Relaxed surfaces of ZnHfAs2 (I-42d)

Miller indices refer to the conventional cell with roughly a = 5.9 Å, c = 11.7 Å. A slab's termination, or an adsorbate's site, needn't be the most stable one. Unless it was free, the lattice is the bulk crystal's, which may come from another functional.

A (100) slab (12 As, 6 Hf and 6 Zn atoms), relaxed in r2SCAN with the first 12 atoms held:
24
Lattice="5.8592 0 0 0 11.7474 0 0 0 23.7887" pbc="T T F"
Hf 2.93 0 10.43
Hf 0 2.937 10.43
Zn 2.93 5.874 10.43
Zn 0 8.811 10.43
As 4.394 7.342 11.82
As 1.539 4.405 11.894
As 1.391 10.279 11.894
As 4.394 1.468 11.969
Zn 0 0 13.359
Zn 2.93 2.937 13.359
Hf 0 5.874 13.359
Hf 2.93 8.811 13.359
As 1.437 1.475 8.886
As 1.47 7.341 8.912
Hf 3.965 7.664 8.888
As 4.357 10.182 8.944
As 4.727 4.801 8.962
Zn 2.965 3.236 9.222
Zn 2.965 5.575 14.567
As 4.727 4.01 14.826
As 4.357 10.376 14.845
Hf 3.965 1.146 14.9
As 1.47 1.469 14.877
As 1.437 7.336 14.903
